Relaxed structures: amorphous Zr66Si34

A learned potential made each cell by melting and quenching, and DFT then relaxed it at 0 K.

A cell of the glass, with its volume free (34 Si and 66 Zr atoms), relaxed in r2SCAN:
100
Lattice="12.5884 0 0 0 12.5884 0 0 0 12.5884" pbc="T T T"
Zr 8.018 8.247 0.138
Zr 7.31 11.47 0.09
Si 1.882 2.849 0.201
Zr 7.392 4.852 0.161
Zr 12.177 4.757 0.293
Zr 12.003 1.383 0.416
Si 9.44 2.879 0.548
Si 5.445 9.466 0.568
Si 9.76 6.119 0.869
Zr 3.205 5.155 0.988
Zr 2.045 0.142 1.526
Zr 11.498 8.118 1.481
Si 7.123 2.433 1.595
Zr 2.579 8.845 1.722
Zr 4.224 2.167 1.788
Si 9.459 10.089 1.902
Zr 9.295 0.506 1.987
Zr 12.162 11.044 2.043
Si 1.069 6.429 2.069
Zr 5.574 7.513 2.383
Zr 4.393 11.455 2.448
Si 11.07 2.876 2.517
Zr 5.757 4.566 2.706
Zr 1.061 3.292 2.801
Zr 8.461 7.232 2.965
Zr 8.721 4.041 3.066
Zr 6.881 10.099 3.071
Zr 11.285 5.675 3.197
Zr 6.639 0.966 3.792
Si 3.475 3.813 3.757
Zr 3.299 6.566 3.775
Zr 11.949 0.573 3.976
Si 4.169 9.246 4.126
Zr 1.686 10.621 4.34
Zr 2.977 1.166 4.513
Zr 9.154 11.493 4.481
Si 9.271 1.631 4.571
Zr 10.99 9.231 4.58
Si 7.089 5.522 4.739
Zr 0.64 7.501 4.838
Si 8.306 8.901 5.068
Zr 11.09 3.675 5.227
Zr 1.576 4.626 5.524
Si 0.673 2.107 5.737
Zr 5.871 7.714 5.658
Zr 9.343 6.556 5.771
Zr 5.121 11.331 5.775
Si 5.316 1.574 6.063
Zr 7.745 3.245 6.129
Zr 4.828 4.314 6.145
Si 3.272 6.573 6.401
Zr 7.801 0.259 6.675
Si 0.429 9.558 6.697
Si 11.912 5.788 6.774
Zr 3.067 9.141 6.805
Zr 10.941 11.339 6.958
Zr 1.073 12.333 7.021
Zr 10.593 1.531 7.078
Si 7.047 5.682 7.221
Zr 8.3 9.849 7.504
Zr 2.891 2.077 7.589
Zr 10.955 8.137 7.815
Si 5.589 9.231 7.798
Si 2.611 4.775 7.924
Zr 9.712 4.765 8.089
Zr 0.193 3.375 8.167
Zr 1.304 7.12 8.259
Si 6.265 11.44 8.347
Si 8.323 2.258 8.628
Zr 5.703 1.516 8.696
Zr 4.679 6.641 8.724
Zr 3.593 11.422 8.724
Si 4.491 3.875 8.97
Zr 7.959 7.311 9.183
Si 10.577 10.402 9.393
Zr 0.713 10.099 9.573
Zr 8.494 12.249 9.65
Zr 7.03 4.42 9.662
Zr 11.808 0.391 9.798
Si 3.192 8.741 9.758
Zr 11.989 5.522 9.943
Zr 6 9.537 10.408
Zr 10.114 2.988 10.544
Zr 2.315 4.598 10.569
Si 8.673 9.622 10.562
Si 5.537 12.18 10.583
Zr 2.41 0.972 10.731
Si 0.199 2.872 10.824
Si 9.35 5.642 10.912
Zr 10.98 7.977 10.987
Zr 7.057 1.747 11.582
Zr 4.71 3.314 11.629
Zr 1.552 7.273 11.649
Zr 3.27 10.596 11.805
Si 9.58 0.669 11.863
Zr 4.785 7.113 11.911
Si 0.647 11.836 11.867
Zr 10.618 10.838 12.083
Si 0.539 9.55 12.432
Si 4.569 0.347 12.587

A cell of the glass, with its volume free (34 Si and 66 Zr atoms), relaxed in r2SCAN:
100
Lattice="12.5846 0 0 0 12.5846 0 0 0 12.5846" pbc="T T T"
Zr 6.114 7.434 0.033
Si 11.052 0.148 0.06
Si 11.626 4.484 0.138
Zr 3.618 5.386 0.079
Si 8.802 11.331 0.191
Si 1.007 5.839 0.616
Si 4.952 9.893 0.643
Zr 11.355 10.127 0.582
Si 1.74 10.241 0.619
Zr 1.237 3.207 1.034
Zr 4.229 2.513 1.316
Zr 0.934 0.168 1.542
Zr 10.712 2.48 1.487
Zr 8.942 5.514 1.492
Zr 3.036 7.774 1.616
Zr 8.469 9.164 1.747
Zr 6.461 12.1 1.855
Zr 7.696 2.606 2.152
Zr 5.692 4.897 2.343
Si 10.879 8.08 2.273
Zr 9.838 12.457 2.671
Si 3.946 0.298 2.836
Zr 3.303 10.436 2.824
Zr 12.14 5.622 2.913
Si 7.235 6.997 3.032
Zr 0.643 9.313 3.035
Zr 5.854 9.268 2.957
Zr 2.709 4.691 3.314
Si 2.423 2.032 3.352
Si 9.864 4.089 3.586
Si 12.384 11.96 3.777
Si 7.923 10.849 3.851
Zr 12.45 2.416 4.084
Si 7.502 0.622 4.235
Zr 4.614 7.026 4.154
Si 1.812 7.093 4.157
Zr 9.654 6.959 4.311
Zr 10.53 9.965 4.317
Zr 5.19 2.188 4.376
Zr 7.41 4.849 4.905
Zr 5.441 11.492 5.008
Zr 2.263 12.411 5.044
Si 0.725 4.759 5.308
Zr 9.484 2.072 5.357
Si 4.672 4.696 5.37
Zr 7.329 8.753 5.407
Zr 3.055 9.139 5.64
Si 0.449 10.309 5.667
Zr 12.402 7.608 5.945
Zr 2.598 2.851 6.02
Zr 10.737 4.883 6.08
Zr 11.771 0.119 6.247
Zr 8.77 11.557 6.432
Si 9.841 8.577 6.551
Zr 2.663 6.1 6.736
Si 4.333 0.83 6.903
Zr 6.984 1.375 6.983
Si 8.332 6.731 6.962
Zr 5.555 7.062 7.155
Zr 0.078 2.827 7.463
Zr 8.553 4.177 7.679
Si 0.058 5.699 7.842
Zr 5.098 3.694 7.924
Zr 1.901 10.938 7.94
Zr 11.395 10.221 7.981
Zr 5.304 10.75 8.017
Si 3.481 8.553 8.255
Zr 9.752 1.531 8.531
Zr 7.996 9.225 8.459
Si 2.456 4.018 8.552
Si 12.293 0.269 8.872
Si 11.011 4.201 8.921
Zr 0.89 8.066 8.902
Si 7.688 12.072 8.939
Zr 2.361 1.287 8.975
Zr 10.341 6.92 9.044
Zr 7.003 5.982 9.486
Si 7.344 2.965 9.609
Zr 5.502 1.002 9.752
Zr 3.887 6.254 9.764
Si 5.817 8.466 9.834
Si 3.623 11.643 9.96
Zr 10.084 11.629 10.287
Zr 0.686 5.055 10.446
Si 11.429 9.209 10.549
Zr 3.667 3.197 10.855
Zr 0.812 11.394 10.917
Zr 11.972 2.091 10.979
Zr 9.54 4.048 11.029
Zr 3.459 9.238 11.024
Zr 8.734 8.922 11.205
Zr 6.38 10.979 11.159
Si 8.493 6.347 11.569
Zr 8.588 1.24 11.714
Si 1.814 1.352 11.771
Zr 1.042 8.092 11.818
Zr 6.533 4.134 12.044
Zr 11.038 7.053 12.341
Si 6.038 1.281 12.405
Zr 3.756 12.26 12.563

A cell of the glass, with its volume free (34 Si and 66 Zr atoms), relaxed in r2SCAN:
100
Lattice="12.5966 0 0 0 12.5966 0 0 0 12.5966" pbc="T T T"
Zr 3.906 6.219 0.426
Si 8.815 10.043 0.351
Si 0.289 2.058 0.47
Zr 6.304 3.061 0.502
Zr 9.667 1.891 0.904
Zr 2.617 9.476 0.967
Zr 1.498 12.269 1.169
Zr 3.126 2.792 1.351
Zr 4.795 12.162 1.445
Zr 6.884 6.822 1.762
Si 7.266 1.056 1.945
Zr 11.558 4.102 1.97
Si 9.743 6.228 1.973
Zr 0.241 7.181 2.017
Si 5.322 9.177 2.039
Si 0.05 9.989 2.214
Si 2.056 5.135 2.443
Zr 7.372 11.02 2.469
Zr 10.895 11.963 2.502
Si 5.158 4.536 2.554
Zr 9.819 8.846 2.585
Zr 8.326 4.015 3.14
Si 3.05 0.801 3.179
Zr 3.873 7.191 3.188
Zr 0.507 1.818 3.347
Si 10.461 1.966 3.425
Si 1.722 8.991 3.641
Zr 5.542 1.982 3.762
Zr 3.942 10.602 3.891
Si 8.321 6.799 4.081
Si 0.396 4.555 4.194
Zr 10.989 6.318 4.401
Zr 1.109 11.689 4.416
Si 9.396 10.75 4.47
Zr 8.407 0.847 4.553
Zr 2.878 3.573 4.56
Zr 6.73 9.005 4.58
Zr 11.802 9.302 4.839
Zr 5.952 5.554 4.942
Si 6.157 11.869 4.926
Zr 1.653 6.7 5.082
Zr 11.056 3.311 5.606
Si 7.322 3.162 5.655
Si 4.382 8.048 5.739
Zr 11.145 0.198 5.806
Zr 3.508 0.535 5.819
Si 0.998 1.7 6.198
Si 4.896 3.185 6.157
Zr 8.823 5.314 6.437
Zr 9.266 8.358 6.372
Zr 1.822 9.519 6.464
Zr 4.718 10.596 6.821
Zr 8.393 11.23 6.933
Zr 6.244 0.946 7.02
Zr 0.847 4.624 7.107
Zr 3.786 5.605 7.1
Zr 11.547 7.077 7.285
Zr 6.58 7.467 7.461
Zr 9.02 2.262 7.65
Si 1.567 7.137 7.886
Zr 11.554 10.325 7.859
Zr 3.06 2.611 8.061
Zr 6.343 4.313 8.116
Si 10.844 4.392 8.195
Zr 1.523 12.08 8.256
Zr 12.222 1.999 8.505
Si 10.326 0.023 8.61
Si 4.109 0.056 8.58
Zr 3.997 8.466 8.555
Si 7.84 0.122 9.107
Zr 6.292 10.607 9.231
Zr 8.929 5.849 9.436
Si 10.677 8.409 9.647
Si 1.352 3.819 9.81
Si 7.792 8.358 9.791
Zr 1.179 9.054 9.76
Zr 5.809 1.655 9.899
Zr 2.832 6.109 9.998
Zr 12.272 6.204 10.013
Zr 9.241 10.634 10.262
Si 7.138 3.949 10.628
Zr 5.986 6.478 10.649
Zr 9.048 1.864 10.661
Zr 2.04 1.391 10.862
Zr 4.135 3.794 10.909
Zr 11.843 0.2 11.013
Zr 3.943 11.259 10.984
Zr 11.404 3.441 11.116
Si 3.701 8.423 11.245
Si 1.334 11.22 11.278
Si 1.405 7.453 12.024
Zr 9.356 7.603 11.982
Zr 7.088 12.338 11.997
Si 4.461 1.286 12.107
Zr 6.256 9.332 12.086
Zr 11.748 9.674 12.242
Zr 1.276 4.719 12.38
Si 9.861 12.069 12.473
Zr 8.865 4.66 12.567
Si 11.403 5.871 12.566

A cell of the glass, with its volume free (34 Si and 66 Zr atoms), relaxed in r2SCAN:
100
Lattice="12.5809 0 0 0 12.5809 0 0 0 12.5809" pbc="T T T"
Si 2.981 7.373 0.071
Zr 5.895 8.192 0.103
Zr 1.408 4.78 0.248
Si 5.785 11.025 0.169
Zr 11.991 0.387 0.356
Si 11.254 5.803 0.359
Zr 6.294 3.112 0.603
Zr 3.218 2.428 0.881
Zr 9.07 4.325 0.872
Zr 2.926 11.836 1.009
Si 6.685 5.75 1.196
Zr 8.97 7.314 1.243
Zr 0.353 7.542 1.594
Zr 12.042 3.236 1.729
Si 10.179 11.605 1.72
Zr 5.581 0.518 1.855
Zr 7.912 10.13 1.97
Zr 8.676 1.275 2.159
Zr 0.153 10.818 2.246
Si 1.19 1.038 2.274
Zr 4.078 5.865 2.259
Zr 2.748 8.919 2.507
Si 10.621 8.974 2.559
Si 6.628 7.577 2.733
Zr 5.099 10.119 2.79
Si 4.845 3.368 2.925
Si 1.143 5.149 2.894
Zr 10.869 5.925 3.148
Si 9.92 3.411 3.557
Zr 7.307 4.705 3.61
Zr 11.435 0.952 3.694
Zr 2.386 2.904 3.922
Si 7.08 11.967 4.005
Zr 2.384 11.923 4.102
Zr 0.203 8.685 4.423
Zr 9.738 10.987 4.36
Zr 8.829 7.817 4.58
Zr 5.678 1.608 4.707
Si 6.988 9.764 4.948
Zr 12.352 4.212 5.033
Zr 2.219 6.376 5.028
Zr 5.094 7.572 4.96
Zr 8.606 1.465 5.095
Si 12.356 11.361 5.079
Si 2.879 9.283 5.191
Si 11.127 6.783 5.747
Zr 4.587 4.376 5.764
Zr 4.765 11.224 5.777
Si 7.193 6.051 6.001
Si 10.917 2.21 6.08
Zr 9.561 4.651 6.146
Zr 0.91 1.288 6.153
Si 7.101 3.438 6.175
Si 3.583 1.435 6.271
Si 1.881 3.959 6.632
Si 8.929 9.725 6.648
Si 1.424 8.102 6.948
Zr 11.49 9.257 7.002
Zr 7.352 11.803 6.979
Zr 1.415 10.894 7.148
Zr 10.638 12.278 7.14
Zr 6.635 8.444 7.41
Zr 9.22 7.238 7.849
Zr 3.895 9.196 7.816
Zr 5.867 1.709 7.994
Zr 8.906 2.204 7.958
Zr 2.902 6.089 8.153
Zr 12.167 6.156 8.177
Zr 12.148 3.017 8.298
Zr 6.72 4.897 8.416
Zr 3.522 12.262 8.666
Si 0.804 0.636 8.752
Zr 3.136 2.803 8.821
Si 9.59 4.699 8.993
Si 11.877 10.8 9.243
Zr 9.144 10.137 9.336
Si 7.957 0.16 9.507
Zr 1.359 8.978 9.466
Si 11.274 8.345 9.573
Si 1.236 4.6 9.948
Zr 6.184 10.609 9.927
Si 7.34 8.015 10.035
Zr 4.612 7.57 10.092
Zr 10.876 0.597 10.19
Si 5.521 3.23 10.362
Zr 8.142 2.737 10.671
Zr 9.66 6.778 10.898
Zr 1.278 11.691 10.949
Zr 11.335 3.906 11.037
Zr 1.197 2.124 11.122
Zr 3.748 5.068 11.241
Zr 6.854 5.555 11.232
Zr 0.508 6.999 11.195
Zr 4.926 0.687 11.294
Zr 3.674 9.998 11.3
Si 8.405 9.315 11.882
Zr 11.089 9.891 12.043
Zr 8.404 12.214 12.166
Si 9.963 2.001 12.456
Si 1.276 9.505 12.573

A cell of the glass, with its volume free (34 Si and 66 Zr atoms), relaxed in r2SCAN:
100
Lattice="12.581 0 0 0 12.581 0 0 0 12.581" pbc="T T T"
Zr 3.889 1.339 0.024
Si 8.221 8.007 0.117
Zr 10.09 6.09 0.248
Zr 4.585 4.861 0.393
Si 5.15 11.23 0.393
Zr 8.005 10.876 0.739
Si 5.887 7.306 0.782
Zr 2.891 7.751 0.782
Zr 8.883 2.231 1.123
Si 11.694 3.741 1.131
Zr 10.589 9.003 1.214
Si 6.119 2.703 1.252
Zr 1.363 1.713 1.447
Zr 7.424 5.123 1.395
Zr 2.639 11.074 1.518
Zr 0.049 6.604 1.901
Zr 11.994 11.694 2.129
Si 0.714 9.27 2.198
Zr 6.091 0.284 2.431
Si 2.613 5.586 2.374
Zr 5.128 9.435 2.365
Si 11.419 1.848 2.782
Zr 3.952 3.208 2.841
Zr 7.976 8.242 2.808
Si 3.414 0.557 3.021
Si 10.362 7.051 3.077
Zr 10.028 4.417 3.189
Zr 0.58 3.985 3.343
Zr 5.101 6.442 3.255
Zr 9.203 12.578 3.36
Si 7.155 10.697 3.718
Zr 7.422 2.933 3.799
Zr 2.352 7.926 3.999
Si 7.744 5.861 4.116
Zr 11.472 9.244 4.245
Zr 1.572 10.932 4.394
Zr 1.331 1.429 4.574
Zr 4.604 11.325 4.807
Si 11.403 12.23 4.975
Zr 2.853 4.811 5.074
Zr 4.752 1.743 5.192
Zr 11.882 6.006 5.204
Si 9.36 7.683 5.413
Zr 10.69 2.635 5.453
Zr 6.509 8.069 5.476
Zr 5.795 4.672 5.564
Zr 7.259 0.186 5.794
Zr 8.99 10.315 5.845
Si 4.055 7.055 5.955
Si 0.612 3.669 6.072
Si 0.769 8.566 6.156
Si 8.136 2.687 6.508
Zr 8.851 5.287 6.619
Si 2.593 12.541 6.572
Zr 3.254 9.725 6.923
Si 6.169 10.284 6.975
Zr 0.037 10.999 7.01
Zr 9.924 0.433 7.509
Zr 0.213 1.286 7.515
Si 4.098 5.204 7.543
Zr 11.104 7.761 7.525
Zr 2.729 2.818 7.615
Zr 1.728 6.412 7.626
Zr 5.049 0.144 7.748
Si 6.564 5.837 8.05
Zr 5.898 3.189 8.114
Zr 11.647 4.426 8.147
Zr 8.034 8.165 8.133
Si 10.295 10.236 8.262
Si 7.492 1.114 8.724
Zr 4.714 7.745 8.726
Zr 7.836 11.072 9.031
Zr 8.854 3.498 9.092
Zr 0.869 9.1 9.065
Si 4.932 10.467 9.143
Zr 2.433 12.074 9.294
Si 9.882 6.206 9.483
Si 11.151 1.862 9.616
Si 4.045 1.836 9.842
Si 1.181 4.721 9.782
Zr 11.864 11.849 9.925
Zr 3.87 4.632 10.133
Si 2.375 7.128 10.344
Zr 1.304 2.107 10.496
Zr 9.805 8.869 10.675
Zr 7.113 6.121 10.794
Zr 12.3 6.93 10.762
Zr 5.86 12.436 10.766
Zr 9.046 0.708 10.939
Zr 6.386 2.818 11.138
Zr 11.318 4.052 11.109
Zr 3.297 9.804 11.195
Si 4.564 7.074 11.305
Zr 6.294 9.264 11.268
Si 8.66 4.033 11.744
Si 1.446 12.386 11.979
Zr 0.377 9.806 12.107
Si 10.501 11.197 12.224
Zr 11.546 1.165 12.48
Zr 1.49 4.677 12.534

A cell of the glass, with its volume free (34 Si and 66 Zr atoms), relaxed in r2SCAN:
100
Lattice="12.5783 0 0 0 12.5783 0 0 0 12.5783" pbc="T T T"
Si 7.669 3.336 0.243
Zr 9.613 5.335 0.173
Si 1.339 8.454 0.437
Zr 10.237 12.244 0.441
Zr 2.494 11.041 0.507
Zr 4.95 2.848 0.599
Zr 6.732 7.273 0.738
Si 12.226 4.552 1.07
Si 4.6 5.576 1.214
Zr 7.319 0.806 1.338
Zr 5.424 10.333 1.312
Zr 1.008 2.086 1.405
Zr 11.519 7.366 1.483
Zr 10.201 2.529 1.574
Si 10.758 10.056 1.951
Zr 1.859 6.306 2.054
Si 3.105 8.935 2.087
Zr 3.826 0.854 2.225
Si 8.835 6.914 2.315
Zr 0.162 12.087 2.391
Zr 7.092 4.638 2.454
Zr 7.961 9.723 2.704
Zr 3.832 4.009 3.194
Zr 4.987 7.419 3.233
Zr 0.653 9.207 3.201
Si 5.889 2.261 3.251
Zr 10.331 5.01 3.547
Zr 3.18 11.287 3.637
Si 8.675 1.947 3.723
Zr 0.852 3.877 3.914
Zr 6.605 12.323 4.038
Si 1.684 1.156 4.131
Zr 10.37 8.367 4.093
Zr 9.837 11.737 4.103
Si 12.519 6.632 4.257
Zr 11.513 1.648 4.39
Si 5.58 9.851 4.394
Zr 7.808 6.626 4.842
Zr 2.639 6.195 5.033
Si 5.285 5.414 5.091
Zr 7.056 3.539 5.386
Zr 4.265 2.19 5.532
Zr 2.996 9.279 5.546
Zr 0.18 11.564 5.577
Zr 8.005 9.688 5.811
Si 2.837 0.003 6.051
Zr 8.144 0.95 6.255
Si 10.664 9.671 6.321
Zr 10.001 3.479 6.387
Zr 5.412 7.768 6.447
Zr 0.369 8.265 6.521
Zr 0.007 4.895 6.59
Zr 10.239 6.659 6.689
Zr 5.218 11.38 6.735
Zr 0.914 1.824 6.801
Si 2.505 3.993 6.805
Si 10.878 0.88 6.949
Si 7.861 7.546 7.695
Si 6.275 2.341 7.75
Zr 2.663 6.776 7.869
Zr 9.37 11.457 7.864
Si 12.171 10.365 8.034
Zr 4.794 4.586 8.068
Zr 7.755 4.763 8.141
Zr 2.117 11.215 8.074
Si 4.023 9.332 8.185
Zr 3.709 1.438 8.356
Si 11.649 2.706 8.623
Si 0.057 6.644 8.688
Si 6.669 12.571 8.744
Zr 9.127 1.753 9.068
Zr 10.4 8.7 9.06
Zr 7.263 9.799 9.065
Zr 1.421 3.908 9.402
Zr 10.631 5.067 9.437
Zr 11.994 0.032 9.464
Zr 5.315 7.425 9.531
Zr 1.648 8.827 9.933
Zr 4.48 11.041 10.29
Si 3.959 3.351 10.436
Si 3.287 5.776 10.37
Zr 8.167 6.956 10.37
Si 9.829 10.981 10.484
Zr 6.33 2.054 10.575
Si 8.526 3.962 10.631
Si 1.6 11.392 10.64
Zr 2.636 1.224 11.261
Zr 7.392 11.801 11.325
Zr 11.599 2.772 11.427
Zr 5.935 5.035 11.432
Si 10.72 7.385 11.376
Zr 0.572 6.3 11.501
Si 6.285 9.172 11.474
Si 8.921 1.591 11.776
Zr 12.016 9.992 12.013
Si 0.209 0.182 12.162
Zr 3.865 7.744 12.314
Si 4.975 0.129 12.42
Zr 9 9.155 12.398
Zr 2.465 4.255 12.562
